Relaxed point defects in GaO3Zn3N (P3m1)

Each is one defect in a periodic cell, named by the atoms that it adds and removes. Nearby atoms may have rearranged, and its site needn't be the most stable one. Unless it was free, the lattice is the bulk crystal's, which may come from another functional.

One interstitial N atom (Ga9N10O27Zn27, charge +2, atomic moments summing to 0.7 μB), loosely relaxed in r2SCAN:
73
Lattice="9.6343 0 0 4.8171 8.3435 0 0 0 10.4616" pbc="T T T"
Ga 3.233 1.848 0.015
Ga 4.82 4.635 0.018
Ga 8.071 4.624 0.034
Ga 11.263 4.623 0.022
Ga 6.486 7.383 0.036
Ga 9.656 7.386 0.031
Ga 6.12 2.028 0.107
Ga 9.957 1.956 0.191
Ga 12.885 7.115 0.193
O 6.474 1.825 1.941
O 3.246 1.84 1.954
O 4.838 4.612 1.954
O 8.067 4.607 1.962
O 11.266 4.614 1.962
O 6.46 7.389 1.968
O 9.667 7.388 1.96
O 9.697 1.837 2.053
O 12.88 7.362 2.057
Zn 1.697 0.868 2.718
Zn 4.822 0.879 2.657
Zn 8.073 0.895 2.707
Zn 3.232 3.688 2.681
Zn 6.457 3.724 2.659
Zn 9.665 3.731 2.717
Zn 4.903 6.438 2.717
Zn 11.222 6.439 2.718
Zn 8.063 6.459 2.681
O 1.655 0.889 4.633
O 4.809 0.894 4.575
O 3.233 3.697 4.615
O 6.443 3.744 4.577
O 9.663 3.718 4.636
O 4.869 6.473 4.635
O 8.058 6.472 4.613
O 11.248 6.462 4.637
O 8.045 0.92 4.652
Zn 6.374 1.891 5.155
Zn 9.716 1.864 5.233
Zn 12.875 7.348 5.245
Zn 3.242 1.85 5.317
Zn 4.832 4.621 5.32
Zn 8.052 4.631 5.319
Zn 11.275 4.617 5.35
Zn 6.473 7.389 5.342
Zn 9.65 7.403 5.315
O 6.317 1.911 7.107
O 9.664 1.845 7.203
O 12.853 7.404 7.219
Zn 7.965 0.969 7.336
O 3.203 1.849 7.257
O 4.811 4.647 7.261
O 8.044 4.605 7.263
O 11.242 4.629 7.288
O 6.442 7.398 7.281
O 9.651 7.409 7.26
Zn 1.611 0.907 7.95
Zn 4.807 0.916 7.928
Zn 6.417 3.716 7.924
Zn 4.824 6.497 7.949
Zn 3.218 3.698 7.953
Zn 9.642 3.679 7.958
Zn 8.051 6.464 7.96
Zn 11.251 6.488 7.953
N 7.706 1.258 9.38
N 1.682 0.886 9.966
N 4.808 0.893 9.952
N 3.235 3.697 9.971
N 6.439 3.745 9.952
N 9.667 3.68 9.981
N 4.871 6.473 9.97
N 8.073 6.458 9.97
N 11.268 6.477 9.974
N 8.4 0.719 10.212

One interstitial N atom (Ga9N10O27Zn27, charge -2, atomic moments summing to 0.8 μB), relaxed in r2SCAN:
73
Lattice="9.6343 0 0 4.8171 8.3435 0 0 0 10.4616" pbc="T T T"
Ga 6.382 1.865 0.043
Ga 8.01 4.691 0.043
Ga 11.251 4.657 0.003
Ga 9.622 7.439 0
Ga 12.842 7.418 0.002
O 3.209 1.978 1.719
O 6.324 7.369 1.718
O 9.584 1.89 1.894
O 4.791 4.659 1.93
O 11.236 4.66 1.946
O 9.63 7.431 1.926
O 12.828 7.419 1.944
O 6.328 1.857 1.977
O 7.989 4.737 1.978
Zn 1.529 0.98 2.48
Zn 7.958 0.948 2.597
Zn 3.2 3.69 2.62
Zn 6.408 3.729 2.622
Zn 9.587 3.766 2.598
Zn 4.834 6.522 2.617
Zn 11.202 6.518 2.64
Zn 4.565 0.921 2.766
Zn 7.919 6.725 2.766
N 2.708 0.303 3.74
O 8.105 0.914 4.534
O 9.692 3.67 4.535
O 3.278 3.651 4.56
O 6.477 3.7 4.565
O 11.346 6.439 4.572
O 4.914 6.487 4.556
O 5.096 0.907 4.674
O 8.208 6.285 4.679
Zn 3.269 1.706 5.187
Zn 4.868 4.626 5.228
Zn 11.3 4.576 5.232
Zn 9.709 7.396 5.24
Zn 12.937 7.412 5.231
Zn 6.598 7.463 5.19
Zn 6.565 1.89 5.324
Zn 8.087 4.526 5.338
Zn 9.513 1.938 5.405
O 1.476 1.016 5.627
O 3.356 1.898 7.225
O 4.853 4.628 7.171
O 11.243 4.637 7.183
O 6.467 7.283 7.225
O 9.696 7.399 7.203
O 12.853 7.427 7.182
O 6.473 1.886 7.255
O 8.041 4.602 7.267
O 9.48 1.953 7.385
Zn 1.607 0.935 7.688
Zn 4.875 0.91 7.891
Zn 3.239 3.72 7.868
Zn 4.828 6.477 7.869
Zn 8.088 6.476 7.893
Zn 11.273 6.478 7.931
Zn 7.99 0.891 8.006
Zn 6.427 3.719 7.977
Zn 9.656 3.771 8.01
N 1.586 0.955 9.781
N 4.827 0.93 9.892
N 3.202 3.759 9.866
N 4.781 6.495 9.867
N 8.043 6.505 9.894
N 11.234 6.507 9.94
N 8 0.936 10.003
N 6.414 3.729 9.986
N 9.625 3.754 10.005
Ga 3.203 1.879 10.3
Ga 6.408 7.435 10.3
Ga 9.634 1.87 10.384
Ga 4.794 4.663 10.445

One interstitial Ga atom (Ga10N9O27Zn27, charge +3), loosely relaxed in r2SCAN:
73
Lattice="9.6343 0 0 4.8171 8.3435 0 0 0 10.4616" pbc="T T T"
Ga 9.647 1.865 0.044
Ga 6.437 7.425 0.045
Ga 12.858 7.424 0.042
Ga 3.236 1.87 0.059
Ga 6.422 1.867 0.06
Ga 4.83 4.628 0.059
O 8.02 4.629 1.875
O 11.276 4.626 1.876
O 9.646 7.449 1.877
O 3.205 1.848 2.008
O 6.453 1.848 2.01
O 9.644 1.857 2.004
O 4.829 4.658 2.009
O 6.432 7.421 2.004
O 12.859 7.423 2.002
Zn 9.647 3.766 2.502
Zn 8.087 6.468 2.504
Zn 11.206 6.467 2.502
Zn 4.828 0.921 2.638
Zn 3.214 3.717 2.638
Zn 6.447 3.719 2.634
Zn 1.608 0.927 2.673
Zn 8.048 0.925 2.678
Zn 4.827 6.501 2.673
O 9.645 3.907 4.453
O 8.202 6.403 4.456
O 11.096 6.407 4.454
O 4.828 0.938 4.59
O 3.227 3.712 4.59
O 6.435 3.713 4.589
O 1.489 0.862 4.721
O 8.173 0.859 4.728
O 4.831 6.642 4.722
Zn 9.643 2.202 5.086
Zn 6.72 7.254 5.082
Zn 12.574 7.251 5.098
Zn 3.229 1.865 5.284
Zn 6.426 1.867 5.283
Zn 4.832 4.629 5.282
Zn 8.017 4.63 5.28
Zn 11.278 4.629 5.277
Zn 9.648 7.453 5.278
Ga 0.014 0.014 6.15
O 9.646 1.705 7.093
O 6.293 7.509 7.093
O 13.009 7.511 7.095
O 3.23 1.866 7.214
O 6.427 1.864 7.212
O 4.829 4.635 7.211
O 8.033 4.639 7.211
O 11.253 4.638 7.209
O 9.642 7.427 7.211
Zn 9.641 3.727 7.931
Zn 8.049 6.486 7.931
Zn 11.22 6.478 7.934
Zn 4.828 0.949 7.963
Zn 3.236 3.708 7.963
Zn 6.414 3.703 7.963
Zn 1.745 1.007 8.083
Zn 7.907 1.004 8.084
Zn 4.826 6.348 8.082
N 9.647 3.699 9.91
N 8.025 6.508 9.91
N 11.271 6.507 9.908
N 1.621 0.938 10.013
N 8.04 0.938 10.015
N 4.83 0.95 9.955
N 3.24 3.708 9.955
N 6.421 3.706 9.956
N 4.832 6.495 10.014
Ga 8.028 4.637 10.405
Ga 11.264 4.636 10.407
Ga 9.648 7.436 10.409

One interstitial Ga atom (Ga10N9O27Zn27, charge +1), loosely relaxed in r2SCAN:
73
Lattice="9.6343 0 0 4.8171 8.3435 0 0 0 10.4616" pbc="T T T"
Ga 9.636 1.87 0.037
Ga 4.819 4.602 0.047
Ga 8.026 4.634 0.005
Ga 11.245 4.636 0.005
Ga 6.44 7.412 0.033
Ga 9.636 7.422 0.009
Ga 12.833 7.408 0.037
Ga 3.243 1.872 0.051
Ga 6.395 1.87 0.055
O 8.018 4.631 1.945
O 11.244 4.629 1.944
O 9.63 7.421 1.949
O 3.242 1.872 1.964
O 6.388 1.873 1.967
O 9.632 1.87 1.967
O 4.816 4.596 1.959
O 6.436 7.408 1.962
O 12.827 7.405 1.966
Zn 1.627 0.938 2.577
Zn 8.003 0.937 2.574
Zn 9.63 3.732 2.616
Zn 4.816 6.462 2.57
Zn 8.044 6.476 2.622
Zn 11.214 6.474 2.619
Zn 4.814 0.918 2.668
Zn 3.204 3.711 2.665
Zn 6.424 3.711 2.671
O 1.683 0.974 4.51
O 7.958 0.972 4.506
O 4.823 6.397 4.5
O 4.82 0.914 4.606
O 3.203 3.714 4.604
O 6.432 3.71 4.609
O 9.633 3.762 4.57
O 8.065 6.467 4.575
O 11.202 6.468 4.572
Zn 12.801 7.381 5.045
Zn 9.639 1.929 5.053
Zn 6.478 7.387 5.07
Zn 3.24 1.869 5.278
Zn 6.404 1.864 5.279
Zn 4.818 4.609 5.279
Zn 8.019 4.631 5.296
Zn 11.251 4.633 5.295
Zn 9.636 7.426 5.296
Ga 9.631 0.01 6.524
O 3.246 1.876 7.223
O 6.387 1.875 7.224
O 4.819 4.601 7.226
O 8.029 4.636 7.239
O 11.235 4.632 7.237
O 9.633 7.412 7.239
O 9.632 1.791 7.311
O 12.895 7.448 7.299
O 6.37 7.458 7.308
Zn 4.813 0.918 7.959
Zn 3.205 3.712 7.959
Zn 6.426 3.71 7.96
Zn 9.629 3.725 7.963
Zn 8.04 6.479 7.961
Zn 11.221 6.475 7.959
Zn 1.783 1.04 8.121
Zn 7.834 1.019 8.127
Zn 4.81 6.287 8.119
N 1.62 0.937 10.048
N 4.82 0.928 9.957
N 3.212 3.709 9.957
N 6.424 3.707 9.959
N 9.636 3.709 9.963
N 4.82 6.477 10.048
N 8.031 6.49 9.959
N 11.24 6.492 9.958
N 8.018 0.933 10.052

One interstitial Ga atom (Ga10N9O27Zn27, charge +2, atomic moments summing to 0.8 μB), loosely relaxed in r2SCAN:
73
Lattice="9.6343 0 0 4.8171 8.3435 0 0 0 10.4616" pbc="T T T"
Ga 3.233 1.869 0.072
Ga 6.402 1.869 0.075
Ga 9.635 1.865 0.056
Ga 4.819 4.614 0.073
Ga 6.432 7.415 0.054
Ga 12.84 7.415 0.058
O 8.013 4.627 1.919
O 11.251 4.626 1.918
O 9.631 7.431 1.918
O 3.22 1.86 1.999
O 6.413 1.858 2.002
O 9.632 1.863 1.999
O 4.816 4.624 2
O 6.429 7.412 1.997
O 12.834 7.411 2.001
Zn 1.614 0.932 2.632
Zn 8.017 0.931 2.637
Zn 9.631 3.751 2.573
Zn 4.815 6.478 2.632
Zn 8.064 6.467 2.574
Zn 11.197 6.465 2.575
Zn 4.815 0.913 2.662
Zn 3.198 3.714 2.662
Zn 6.431 3.713 2.662
O 9.632 3.821 4.528
O 8.121 6.433 4.528
O 11.145 6.435 4.528
O 1.604 0.926 4.618
O 4.821 0.921 4.606
O 8.042 0.92 4.625
O 3.207 3.712 4.605
O 6.427 3.708 4.606
O 4.819 6.493 4.618
Zn 9.643 2.038 5.055
Zn 6.579 7.329 5.058
Zn 12.693 7.321 5.053
Zn 3.237 1.867 5.285
Zn 6.408 1.863 5.287
Zn 4.819 4.61 5.286
Zn 8.011 4.627 5.296
Zn 11.257 4.627 5.296
Zn 9.634 7.435 5.296
Ga 9.629 0.004 6.415
O 9.634 1.748 7.203
O 3.236 1.87 7.226
O 6.398 1.87 7.228
O 4.818 4.607 7.228
O 8.024 4.634 7.235
O 11.24 4.632 7.235
O 9.631 7.417 7.235
O 6.327 7.474 7.203
O 12.935 7.469 7.201
Zn 9.629 3.723 7.948
Zn 8.037 6.479 7.946
Zn 11.22 6.477 7.947
Zn 4.814 0.931 7.973
Zn 3.215 3.705 7.974
Zn 6.415 3.704 7.979
Zn 1.776 1.028 8.121
Zn 7.85 1.02 8.126
Zn 4.809 6.291 8.123
N 9.636 3.697 9.938
N 8.019 6.498 9.936
N 11.253 6.498 9.937
N 1.614 0.935 10.045
N 4.818 0.938 9.968
N 8.021 0.934 10.048
N 3.221 3.708 9.97
N 6.418 3.707 9.974
N 4.819 6.484 10.046
Ga 8.027 4.635 10.447
Ga 11.245 4.634 10.445
Ga 9.635 7.425 10.444

O in place of one Zn atom (Ga9N9O28Zn26, charge +2, atomic moments summing to 1.7 μB), loosely relaxed in r2SCAN:
72
Lattice="9.6343 0 0 4.8171 8.3435 0 0 0 10.4616" pbc="T T T"
Ga 6.435 1.872 0.001
Ga 3.408 1.974 0.043
Ga 9.486 1.962 0.015
Ga 11.239 4.656 0.012
Ga 6.431 7.253 0.002
Ga 9.647 7.41 0.01
Ga 12.836 7.413 0.013
O 3.196 1.847 1.904
O 9.652 1.846 1.893
O 6.421 1.855 1.934
O 4.816 4.634 1.932
O 8.025 4.635 1.924
O 11.239 4.63 1.94
O 6.422 7.44 1.886
O 9.628 7.418 1.938
O 12.848 7.417 1.94
Zn 1.602 0.924 2.645
Zn 8.024 0.923 2.647
Zn 9.63 3.717 2.647
Zn 4.813 6.488 2.647
Zn 8.03 6.484 2.645
Zn 11.238 6.489 2.644
Zn 4.825 0.918 2.654
Zn 3.208 3.721 2.656
Zn 6.424 3.71 2.654
O 1.606 0.927 4.564
O 4.807 0.932 4.584
O 8.033 0.929 4.577
O 3.21 3.696 4.587
O 6.422 3.708 4.591
O 9.634 3.7 4.576
O 4.82 6.491 4.577
O 8.022 6.492 4.573
O 11.238 6.487 4.581
Zn 3.184 1.837 5.3
Zn 9.648 1.838 5.292
Zn 6.422 1.851 5.282
Zn 4.814 4.635 5.28
Zn 8.029 4.635 5.278
Zn 11.233 4.63 5.266
Zn 6.417 7.432 5.288
Zn 9.628 7.412 5.262
Zn 12.841 7.414 5.26
O 6.427 1.844 7.23
O 3.359 1.932 7.196
O 9.488 1.924 7.187
O 4.811 4.642 7.229
O 8.037 4.636 7.227
O 11.241 4.642 7.217
O 6.411 7.244 7.179
O 9.642 7.409 7.214
O 12.829 7.407 7.212
Zn 4.818 0.904 7.908
Zn 8.035 0.904 7.909
Zn 3.194 3.711 7.907
Zn 6.425 3.707 7.898
Zn 9.647 3.701 7.899
Zn 4.8 6.504 7.905
Zn 8.031 6.499 7.893
Zn 11.236 6.484 7.933
O 1.637 0.986 8.489
N 1.576 0.915 9.743
N 4.835 0.913 9.929
N 8.023 0.913 9.927
N 3.207 3.737 9.926
N 6.425 3.711 9.921
N 9.641 3.737 9.916
N 4.797 6.493 9.921
N 8.049 6.49 9.911
N 11.241 6.494 9.941
Ga 8.026 4.641 10.448
Ga 4.838 4.643 10.459

O in place of one Zn atom (Ga9N9O28Zn26, charge -2), loosely relaxed in r2SCAN:
72
Lattice="9.6343 0 0 4.8171 8.3435 0 0 0 10.4616" pbc="T T T"
Ga 6.446 7.368 0.002
O 6.402 1.867 1.917
O 9.585 1.877 1.919
O 4.825 4.626 1.914
O 8.009 4.636 1.909
O 11.26 4.639 1.929
O 9.649 7.406 1.934
O 12.849 7.396 1.923
O 3.247 1.862 1.956
O 6.435 7.372 1.958
Zn 1.578 0.938 2.515
Zn 4.828 0.915 2.647
Zn 8.009 0.923 2.583
Zn 3.223 3.71 2.643
Zn 6.424 3.705 2.647
Zn 9.628 3.717 2.581
Zn 4.814 6.471 2.636
Zn 8.047 6.47 2.641
Zn 11.248 6.483 2.648
O 1.636 0.918 4.463
O 8.017 0.888 4.506
O 9.668 3.747 4.505
O 4.859 0.909 4.57
O 3.236 3.716 4.568
O 6.45 3.696 4.587
O 4.823 6.469 4.56
O 8.073 6.462 4.562
O 11.264 6.481 4.585
Zn 9.69 1.83 5.173
Zn 3.211 1.827 5.279
Zn 6.476 1.833 5.33
Zn 4.843 4.629 5.321
Zn 8.079 4.606 5.332
Zn 11.258 4.616 5.287
Zn 6.455 7.438 5.257
Zn 9.65 7.411 5.292
Zn 12.879 7.422 5.286
O 9.218 2.096 6.935
O 3.364 1.926 7.135
O 6.445 7.241 7.108
O 11.248 4.639 7.225
O 9.668 7.398 7.228
O 12.849 7.408 7.223
O 6.398 1.822 7.256
O 4.804 4.651 7.251
O 8.043 4.67 7.258
Zn 4.763 0.921 7.922
Zn 8.116 0.933 7.927
Zn 3.195 3.639 7.917
Zn 9.672 3.632 7.927
Zn 6.437 3.698 7.876
Zn 8.004 6.537 7.918
Zn 11.26 6.479 7.935
Zn 4.881 6.558 7.919
O 1.043 1.196 8.884
N 4.83 0.919 9.948
N 7.994 0.92 9.95
N 3.22 3.708 9.944
N 6.425 3.709 9.916
N 4.828 6.497 9.946
N 8.05 6.487 9.941
N 11.251 6.484 9.947
N 9.636 3.745 9.954
N 1.661 0.901 10.246
Ga 6.417 1.859 10.423
Ga 9.598 1.876 10.359
Ga 4.826 4.64 10.413
Ga 8.025 4.64 10.415
Ga 11.25 4.633 10.441
Ga 9.646 7.416 10.442
Ga 12.853 7.421 10.434
Ga 3.265 1.87 10.459

O in place of one Zn atom (Ga9N9O28Zn26, charge -4), relaxed in r2SCAN:
72
Lattice="9.6343 0 0 4.8171 8.3435 0 0 0 10.4616" pbc="T T T"
Ga 4.777 4.668 0.006
Ga 11.21 4.671 0.033
Ga 9.595 7.441 0.024
Ga 12.8 7.423 0.026
Ga 6.356 1.86 0.081
Ga 7.996 4.694 0.079
O 9.58 1.878 1.826
O 3.211 2.028 1.776
O 6.271 7.313 1.765
O 4.773 4.658 1.945
O 9.605 7.43 1.948
O 6.29 1.865 2.004
O 7.956 4.736 2.004
O 11.216 4.686 1.962
O 12.781 7.396 1.955
Zn 1.52 0.964 2.393
Zn 7.998 0.977 2.597
Zn 9.571 3.687 2.621
Zn 3.165 3.734 2.658
Zn 6.387 3.727 2.654
Zn 4.767 6.512 2.655
Zn 11.163 6.523 2.708
Zn 4.549 0.927 2.808
Zn 7.891 6.702 2.807
O 2.721 0.263 3.626
O 7.936 0.876 4.472
O 9.638 3.812 4.491
O 3.235 3.687 4.589
O 6.405 3.722 4.593
O 4.851 6.499 4.585
O 11.257 6.48 4.637
O 4.905 0.984 4.759
O 8.04 6.381 4.762
Zn 3.049 1.734 5.23
Zn 11.203 4.555 5.236
Zn 12.896 7.5 5.233
Zn 6.458 7.649 5.214
Zn 6.541 1.869 5.285
Zn 8.078 4.529 5.292
Zn 4.822 4.649 5.279
Zn 9.613 7.434 5.277
O 1.275 1.146 5.657
O 6.42 1.895 7.246
O 4.816 4.638 7.224
O 11.224 4.659 7.201
O 12.809 7.415 7.195
O 3.313 1.922 7.296
O 7.996 4.613 7.253
O 6.416 7.301 7.277
O 9.642 7.415 7.252
Zn 1.529 0.973 7.611
Zn 4.824 0.933 7.931
Zn 3.193 3.735 7.911
Zn 4.787 6.498 7.897
Zn 8.025 6.479 7.92
Zn 11.23 6.489 7.944
Zn 7.904 0.872 7.978
O 9.497 1.914 8.042
Zn 6.405 3.718 7.988
Zn 9.622 3.813 7.967
N 1.623 0.922 9.89
N 4.793 0.939 9.938
N 3.174 3.776 9.908
N 4.747 6.5 9.896
N 8.013 6.507 9.929
N 11.201 6.511 9.947
N 7.92 0.91 10.03
N 6.395 3.729 10.003
N 9.598 3.812 10.024
Ga 9.602 1.875 10.116
Ga 6.381 7.432 10.348
Ga 3.177 1.893 10.354

O in place of one Zn atom (Ga9N9O28Zn26, charge +1, atomic moments summing to 2.6 μB), loosely relaxed in r2SCAN:
72
Lattice="9.6343 0 0 4.8171 8.3435 0 0 0 10.4616" pbc="T T T"
Ga 3.349 1.936 0.018
Ga 9.497 1.939 0.022
Ga 11.236 4.649 0.001
Ga 6.425 7.256 0.022
Ga 9.644 7.406 0.002
Ga 12.836 7.41 0.009
O 3.198 1.846 1.907
O 9.643 1.845 1.911
O 6.419 1.855 1.915
O 4.818 4.631 1.915
O 8.021 4.63 1.918
O 11.236 4.632 1.935
O 6.42 7.428 1.912
O 9.63 7.413 1.936
O 12.844 7.414 1.942
Zn 1.602 0.924 2.644
Zn 4.829 0.917 2.638
Zn 8.012 0.921 2.642
Zn 3.21 3.722 2.638
Zn 6.419 3.705 2.645
Zn 9.626 3.719 2.643
Zn 4.806 6.477 2.643
Zn 8.034 6.475 2.643
Zn 11.236 6.486 2.648
O 1.612 0.937 4.562
O 4.829 0.925 4.563
O 8.032 0.927 4.568
O 3.215 3.722 4.562
O 6.424 3.71 4.584
O 9.636 3.711 4.568
O 4.821 6.498 4.569
O 8.029 6.495 4.568
O 11.242 6.492 4.584
Zn 9.649 1.845 5.282
Zn 3.207 1.852 5.251
Zn 6.427 1.852 5.282
Zn 4.817 4.644 5.282
Zn 8.033 4.641 5.286
Zn 11.238 4.633 5.269
Zn 6.422 7.441 5.288
Zn 9.63 7.417 5.271
Zn 12.849 7.418 5.275
O 3.417 1.972 7.126
O 6.431 1.84 7.231
O 9.456 1.955 7.157
O 8.037 4.646 7.228
O 11.242 4.645 7.218
O 4.81 4.652 7.229
O 6.422 7.236 7.167
O 9.645 7.415 7.22
O 12.836 7.412 7.223
Zn 4.804 0.918 7.902
Zn 8.053 0.914 7.919
Zn 3.199 3.704 7.898
Zn 6.428 3.715 7.883
Zn 9.647 3.705 7.904
Zn 4.82 6.519 7.919
Zn 8.028 6.511 7.909
Zn 11.24 6.49 7.932
O 1.59 0.921 8.617
N 1.591 0.914 9.918
N 4.823 0.909 9.922
N 8.018 0.911 9.932
N 3.2 3.724 9.919
N 6.424 3.708 9.907
N 9.64 3.724 9.924
N 4.798 6.487 9.933
N 8.044 6.487 9.928
N 11.242 6.49 9.942
Ga 6.421 1.866 10.435
Ga 4.827 4.628 10.434
Ga 8.022 4.632 10.435

O in place of one Zn atom (Ga9N9O28Zn26, charge -1, atomic moments summing to 0.9 μB), loosely relaxed in r2SCAN:
72
Lattice="9.6343 0 0 4.8171 8.3435 0 0 0 10.4616" pbc="T T T"
Ga 3.276 1.915 0.009
Ga 9.546 1.92 0.032
O 3.213 1.852 1.936
O 6.421 1.858 1.905
O 9.635 1.854 1.945
O 4.827 4.626 1.905
O 8.022 4.631 1.904
O 11.251 4.639 1.926
O 6.428 7.415 1.924
O 9.642 7.411 1.941
O 12.85 7.404 1.923
Zn 1.611 0.918 2.638
Zn 4.831 0.925 2.64
Zn 8.004 0.912 2.623
Zn 3.222 3.717 2.638
Zn 6.426 3.703 2.637
Zn 9.633 3.735 2.625
Zn 4.817 6.472 2.631
Zn 8.035 6.475 2.637
Zn 11.246 6.486 2.65
O 1.631 0.915 4.546
O 8.027 0.898 4.535
O 9.663 3.729 4.537
O 4.848 0.917 4.561
O 3.228 3.708 4.559
O 6.447 3.696 4.573
O 4.824 6.476 4.552
O 8.061 6.471 4.557
O 11.259 6.484 4.583
Zn 9.678 1.834 5.233
Zn 3.225 1.838 5.3
Zn 6.461 1.839 5.316
Zn 4.837 4.63 5.291
Zn 8.064 4.618 5.314
Zn 11.26 4.622 5.286
Zn 6.448 7.419 5.293
Zn 9.644 7.417 5.286
Zn 12.875 7.416 5.285
O 9.273 2.056 7.026
O 6.431 7.225 7.143
O 6.39 1.821 7.246
O 3.332 1.905 7.165
O 4.8 4.628 7.223
O 11.244 4.642 7.224
O 8.042 4.667 7.243
O 9.658 7.402 7.222
O 12.838 7.404 7.224
Zn 4.763 0.916 7.92
Zn 8.068 0.919 7.917
Zn 3.194 3.649 7.9
Zn 6.436 3.699 7.861
Zn 9.659 3.669 7.918
Zn 4.851 6.513 7.897
Zn 8.012 6.529 7.915
Zn 11.245 6.483 7.928
O 1.334 1.127 8.71
N 8.03 0.926 9.944
N 3.213 3.727 9.931
N 6.429 3.71 9.902
N 9.644 3.726 9.947
N 4.81 6.489 9.928
N 8.04 6.501 9.946
N 11.245 6.498 9.944
N 4.813 0.923 9.953
N 1.617 0.93 10.051
Ga 6.419 1.864 10.412
Ga 4.83 4.635 10.409
Ga 8.023 4.643 10.411
Ga 11.25 4.649 10.442
Ga 6.416 7.346 10.449
Ga 12.85 7.416 10.44
Ga 9.641 7.418 10.458

O in place of one Zn atom (Ga9N9O28Zn26, charge -3, atomic moments summing to 0.9 μB), loosely relaxed in r2SCAN:
72
Lattice="9.6343 0 0 4.8171 8.3435 0 0 0 10.4616" pbc="T T T"
Ga 4.782 4.661 0.004
Ga 11.209 4.668 0.017
Ga 9.592 7.445 0.031
Ga 12.805 7.434 0.017
Ga 6.369 1.862 0.064
Ga 7.998 4.685 0.065
O 9.559 1.892 1.799
O 3.195 1.971 1.806
O 6.315 7.366 1.806
O 4.768 4.66 1.946
O 11.213 4.686 1.948
O 12.784 7.408 1.947
O 6.296 1.868 1.99
O 7.952 4.732 1.991
O 9.567 7.453 1.977
Zn 1.484 0.993 2.406
Zn 7.988 0.979 2.608
Zn 3.158 3.726 2.645
Zn 9.567 3.702 2.611
Zn 4.772 6.521 2.643
Zn 6.385 3.727 2.652
Zn 11.163 6.527 2.695
Zn 4.585 0.951 2.794
Zn 7.891 6.667 2.795
O 2.516 0.4 3.839
O 7.958 0.883 4.483
O 9.642 3.808 4.484
O 3.222 3.679 4.582
O 6.402 3.721 4.589
O 4.843 6.494 4.579
O 11.257 6.485 4.622
O 4.897 0.968 4.717
O 8.038 6.399 4.718
Zn 11.2 4.575 5.23
Zn 12.883 7.495 5.231
Zn 3.07 1.771 5.259
Zn 6.535 1.862 5.274
Zn 8.078 4.532 5.279
Zn 4.812 4.638 5.274
Zn 9.624 7.425 5.275
Zn 6.424 7.569 5.262
O 1.243 1.129 5.717
O 6.424 1.886 7.233
O 4.814 4.636 7.221
O 8.004 4.616 7.237
O 11.238 4.659 7.196
O 9.642 7.412 7.242
O 12.824 7.405 7.195
O 3.309 1.905 7.275
O 6.426 7.3 7.282
Zn 1.58 0.937 7.712
Zn 4.84 0.926 7.933
Zn 7.937 0.88 7.94
O 9.55 1.898 7.937
Zn 3.199 3.73 7.915
Zn 9.632 3.806 7.941
Zn 4.788 6.485 7.919
Zn 8.043 6.466 7.933
Zn 11.234 6.491 7.945
Zn 6.412 3.714 7.964
N 1.625 0.922 9.866
N 4.799 0.939 9.937
N 3.178 3.759 9.917
N 4.761 6.502 9.92
N 8.014 6.506 9.937
N 7.936 0.92 9.99
N 6.398 3.727 9.983
N 9.598 3.801 9.99
N 11.201 6.517 9.956
Ga 9.603 1.877 10.153
Ga 3.187 1.882 10.366
Ga 6.391 7.432 10.365

O in place of one Ga atom (Ga8N9O28Zn27, charge +1), loosely relaxed in r2SCAN:
72
Lattice="9.6343 0 0 4.8171 8.3435 0 0 0 10.4616" pbc="T T T"
Ga 3.227 1.853 0.021
Ga 6.413 1.854 0.018
Ga 4.82 4.65 0.018
Ga 7.882 4.687 0.041
Ga 11.392 4.679 0.04
Ga 6.388 7.44 0.015
Ga 9.64 7.417 0.013
Ga 12.873 7.44 0.01
O 3.217 1.851 1.946
O 6.411 1.852 1.944
O 8.041 4.626 1.93
O 11.223 4.626 1.929
O 6.424 7.408 1.941
O 9.631 7.407 1.946
O 12.837 7.409 1.94
O 4.814 4.633 1.952
O 9.632 1.876 2.171
Zn 1.591 0.931 2.627
Zn 4.815 0.918 2.648
Zn 8.036 0.931 2.624
Zn 8.025 6.496 2.649
Zn 11.237 6.496 2.649
Zn 3.212 3.692 2.653
Zn 6.418 3.693 2.652
Zn 9.632 3.7 2.705
Zn 4.812 6.496 2.65
O 1.634 0.909 4.589
O 4.817 0.921 4.584
O 8.002 0.91 4.587
O 3.214 3.708 4.588
O 6.423 3.711 4.587
O 4.817 6.488 4.587
O 8.029 6.485 4.586
O 11.239 6.485 4.585
O 9.635 3.735 4.652
Zn 9.636 1.822 5.182
Zn 3.219 1.847 5.28
Zn 6.418 1.849 5.275
Zn 4.819 4.641 5.283
Zn 8.007 4.649 5.281
Zn 11.265 4.649 5.281
Zn 6.422 7.415 5.284
Zn 9.635 7.419 5.282
Zn 12.848 7.415 5.282
O 9.633 1.818 7.159
O 3.21 1.85 7.223
O 6.412 1.854 7.217
O 4.815 4.639 7.229
O 6.416 7.408 7.228
O 9.63 7.407 7.228
O 12.843 7.404 7.226
O 8.021 4.628 7.259
O 11.245 4.626 7.257
Zn 9.632 3.662 7.674
Zn 1.587 0.929 7.917
Zn 4.813 0.921 7.937
Zn 8.033 0.93 7.903
Zn 3.235 3.687 7.929
Zn 6.394 3.688 7.929
Zn 4.812 6.49 7.944
Zn 8.02 6.508 7.931
Zn 11.238 6.505 7.934
N 7.918 0.898 9.847
N 1.707 0.9 9.865
N 4.819 0.91 9.944
N 3.245 3.692 9.938
N 6.4 3.696 9.939
N 8.039 6.484 9.945
N 11.233 6.475 9.946
N 9.67 3.477 9.962
N 4.817 6.487 9.954
O 9.647 2.305 10.381
